Relaxed crystal structures

LaAgSb2 (P4/nmm), relaxed in r2SCAN+rVV10:
{"group": "P4/nmm", "origin": 2, "cell": {"a": 4.389, "c": 10.974}, "sites": [["La", "2c", 0.25, 0.25, 0.2612], ["Ag", "2a", 0.75, 0.25, 0], ["Sb", "2b", 0.75, 0.25, 0.5], ["Sb", "2c", 0.25, 0.25, 0.8319]]}

Li3LaSb2 (P-3m1), relaxed in r2SCAN+rVV10:
{"group": "P-3m1", "cell": {"a": 4.621, "c": 7.447}, "sites": [["La", "1a", 0, 0, 0], ["Sb", "2d", "1/3", "2/3", 0.2588], ["Li", "2d", "1/3", "2/3", 0.6415], ["Li", "1b", 0, 0, 0.5]]}

K3LaSb2 (Ibam), relaxed in r2SCAN+rVV10:
{"group": "Ibam", "cell": {"a": 8.119, "b": 16.056, "c": 8.096}, "sites": [["La", "4a", 0, 0, 0.25], ["K", "4b", 0.5, 0, 0.25], ["K", "8g", 0, 0.2626, 0.25], ["Sb", "8j", 0.2124, 0.1113, 0]]}

Cs3LaSb2 (Ibam), relaxed in r2SCAN+rVV10:
{"group": "Ibam", "cell": {"a": 8.643, "b": 17.143, "c": 8.413}, "sites": [["La", "4a", 0, 0, 0.25], ["Cs", "4b", 0.5, 0, 0.25], ["Cs", "8g", 0, 0.2668, 0.25], ["Sb", "8j", 0.1899, 0.1048, 0]]}

Cs3LaSb2 (Ibam), relaxed in r2SCAN+rVV10:
{"group": "Ibam", "cell": {"a": 8.952, "b": 17.222, "c": 8.098}, "sites": [["La", "4a", 0, 0, 0.25], ["Cs", "4b", 0.5, 0, 0.25], ["Cs", "8j", 0.2656, 0.3179, 0], ["Sb", "8j", 0.1933, 0.1014, 0]]}

K6LaSb3 (C2/m), relaxed in r2SCAN+rVV10:
{"group": "C2/m", "cell": {"a": 25.366, "b": 5.679, "c": 11.649, "beta": 101.03}, "sites": [["La", "4i", 0.0791, 0, 0.7834], ["Sb", "4i", 0.5141, 0, 0.7571], ["Sb", "4i", 0.1589, 0, 0.0272], ["Sb", "4i", 0.1597, 0, 0.5996], ["K", "4i", 0.7081, 0, 0.4703], ["K", "4i", 0.0866, 0, 0.2786], ["K", "4i", 0.5761, 0, 0.048], ["K", "4i", 0.5723, 0, 0.515], ["K", "4i", 0.2661, 0, 0.8617], ["K", "4i", 0.3164, 0, 0.183]]}

K6LaSb3 (C2/m), relaxed in r2SCAN+rVV10:
{"group": "C2/m", "cell": {"a": 9.847, "b": 17.311, "c": 9.981, "beta": 106.1}, "sites": [["K", "4g", 0, 0.1954, 0], ["K", "4i", 0.0889, 0, 0.8531], ["K", "8j", 0.1254, 0.3461, 0.858], ["K", "8j", 0.1271, 0.175, 0.3989], ["La", "4i", 0.3664, 0, 0.6443], ["Sb", "4i", 0.2868, 0, 0.3115], ["Sb", "8j", 0.2435, 0.3422, 0.2327]]}

K3LaSb2 (I-42d), relaxed in r2SCAN+rVV10:
{"group": "I-42d", "cell": {"a": 8.048, "c": 15.728}, "sites": [["La", "4a", 0, 0, 0], ["K", "4b", 0, 0, 0.5], ["K", "8c", 0, 0, 0.2701], ["Sb", "8d", 0.2003, 0.25, 0.125]]}

K6LaSb3 (C2/m), relaxed in r2SCAN:
{"group": "C2/m", "cell": {"a": 25.55, "b": 5.714, "c": 11.764, "beta": 100.89}, "sites": [["La", "4i", 0.0792, 0, 0.7829], ["Sb", "4i", 0.5145, 0, 0.7567], ["Sb", "4i", 0.1582, 0, 0.0249], ["Sb", "4i", 0.1598, 0, 0.6006], ["K", "4i", 0.7093, 0, 0.4786], ["K", "4i", 0.0867, 0, 0.278], ["K", "4i", 0.5756, 0, 0.0466], ["K", "4i", 0.5721, 0, 0.515], ["K", "4i", 0.2666, 0, 0.8619], ["K", "4i", 0.3174, 0, 0.1817]]}

K6LaSb3 (C2/m), relaxed in r2SCAN+rVV10:
{"group": "C2/m", "cell": {"a": 25.195, "b": 5.758, "c": 11.492, "beta": 102.25}, "sites": [["K", "4i", 0.0763, 0, 0.0602], ["K", "4i", 0.0805, 0, 0.512], ["K", "4i", 0.1765, 0, 0.8367], ["K", "4i", 0.2349, 0, 0.1406], ["K", "4i", 0.2563, 0, 0.6117], ["K", "4i", 0.4182, 0, 0.7111], ["La", "4i", 0.419, 0, 0.2123], ["Sb", "4i", 0.0191, 0, 0.7569], ["Sb", "4i", 0.3381, 0, 0.3926], ["Sb", "4i", 0.3395, 0, 0.9554]]}

K6LaSb3 (Cmc21), relaxed in r2SCAN+rVV10:
{"group": "Cmc2_1", "cell": {"a": 5.895, "b": 27.204, "c": 9.627}, "sites": [["La", "4a", 0, 0.8767, 0.14], ["Sb", "4a", 0, 0.4088, 0.0082], ["Sb", "4a", 0, 0.762, 0.1267], ["Sb", "4a", 0, 0.0968, 0.9585], ["K", "4a", 0, 0.6237, 0.1532], ["K", "4a", 0, 0.5337, 0.8621], ["K", "4a", 0, 0.9668, 0.7937], ["K", "4a", 0, 0.1883, 0.2468], ["K", "4a", 0, 0.2721, 0.9597], ["K", "4a", 0, 0.6804, -0.1671]]}

K6LaSb3 (Cmc21), relaxed in r2SCAN+rVV10:
{"group": "Cmc2_1", "cell": {"a": 17.017, "b": 10.136, "c": 9.568}, "sites": [["La", "4a", 0, 0.155, 0.125], ["Sb", "4a", 0, 0.1197, 0.4611], ["Sb", "8b", 0.1669, 0.2898, 0.0748], ["K", "8b", 0.1162, 0.4098, 0.4035], ["K", "8b", 0.1333, 0.2365, 0.7188], ["K", "8b", 0.1944, 0.9518, 0.8665]]}
